Relaxed surfaces of Cu3HgSe4 (P-43m)

Miller indices refer to the conventional cell with roughly a = 5.7 Å. A slab's termination, or an adsorbate's site, needn't be the most stable one. Unless it was free, the lattice is the bulk crystal's, which may come from another functional.

A (110) slab (6 Cu, 2 Hg and 8 Se atoms), relaxed in RPBE with the first 8 atoms held:
16
Lattice="5.7545 0 0 0 8.138 0 0 0 20.4108" pbc="T T F"
Hg 0 0 9.272
Se 4.198 2.202 9.272
Cu 0 4.069 9.272
Se 4.198 5.936 9.272
Se 1.557 4.069 11.139
Cu 2.877 2.035 11.306
Cu 2.877 6.104 11.306
Se 1.557 0 11.474
Se 1.572 0 7.033
Se 1.381 4.069 7.304
Cu 2.455 2.045 7.713
Cu 2.455 6.093 7.713
Cu 5.381 0 12.78
Hg 5.293 4.069 12.909
Se 4.054 1.832 13.415
Se 4.054 6.306 13.415

A (110) slab with H added as an adsorbate (6 Cu, 1 H, 2 Hg and 8 Se atoms), relaxed in RPBE with the first 8 atoms held:
17
Lattice="5.7545 0 0 0 8.138 0 0 0 20.4108" pbc="T T F"
Se 1.572 0 5.783
Se 1.381 4.069 6.054
Cu 2.455 2.045 6.463
Cu 2.455 6.093 6.463
Hg 0 0 8.022
Se 4.198 2.202 8.022
Cu 0 4.069 8.022
Se 4.198 5.936 8.022
Se 1.583 4.142 9.908
Cu 2.891 6.193 10.113
Cu 2.997 2.07 10.173
Se 1.51 0.048 10.274
Cu 5.326 0.33 11.585
Hg 5.571 3.471 11.604
Se 4.415 6.267 12.014
Se 3.794 1.898 12.479
H 3.42 6.454 13.107

A (110) slab (6 Cu, 2 Hg and 8 Se atoms), relaxed in RPBE with the first 8 atoms held:
16
Lattice="5.7545 0 0 0 8.138 0 0 0 20.4108" pbc="T T F"
Se 1.572 0 5.783
Se 1.381 4.069 6.054
Cu 2.455 2.045 6.463
Cu 2.455 6.093 6.463
Hg 0 0 8.022
Se 4.198 2.202 8.022
Cu 0 4.069 8.022
Se 4.198 5.936 8.022
Se 1.523 4.072 9.934
Cu 2.947 6.054 10.149
Se 1.599 0.003 10.213
Cu 2.95 2.09 10.151
Cu 5.441 0.006 11.524
Hg 5.283 4.072 11.731
Se 4.095 1.809 12.238
Se 4.096 6.337 12.233

A (110) slab with CO added as an adsorbate (1 C, 6 Cu, 2 Hg, 1 O and 8 Se atoms), relaxed in RPBE with the first 8 atoms held:
18
Lattice="5.7545 0 0 0 8.138 0 0 0 20.4108" pbc="T T F"
Se 4.054 1.832 5.746
Se 4.054 6.306 5.746
Hg 5.293 4.069 6.252
Cu 5.381 0 6.381
Se 1.557 0 7.687
Cu 2.877 2.035 7.855
Cu 2.877 6.104 7.855
Se 1.557 4.069 8.022
Se 4.253 2.165 9.853
Cu 0.01 4.098 9.932
Se 4.211 5.967 9.901
Hg 0.222 8.068 10.118
Cu 2.526 2.048 11.464
Se 1.512 4.112 11.779
Cu 3.016 5.987 12.01
Se 1.787 8.111 12.221
C 4.032 5.852 13.603
O 4.552 5.803 14.623

A (110) slab with CO added as an adsorbate (1 C, 6 Cu, 2 Hg, 1 O and 8 Se atoms), relaxed in RPBE with the first 8 atoms held:
18
Lattice="5.7545 0 0 0 8.138 0 0 0 20.4108" pbc="T T F"
Se 1.572 0 5.783
Se 1.381 4.069 6.054
Cu 2.455 2.045 6.463
Cu 2.455 6.093 6.463
Hg 0 0 8.022
Se 4.198 2.202 8.022
Cu 0 4.069 8.022
Se 4.198 5.936 8.022
Cu 2.445 6.277 9.561
Se 1.507 4.128 9.944
Cu 2.987 2.051 10.151
Se 1.438 0.089 10.386
Cu 5.236 0.706 11.443
Hg 5.475 3.562 11.639
Se 3.671 2.02 12.537
Se 4.868 6.89 15.573
C 5.698 5.673 16.472
O 0.509 4.849 17.08
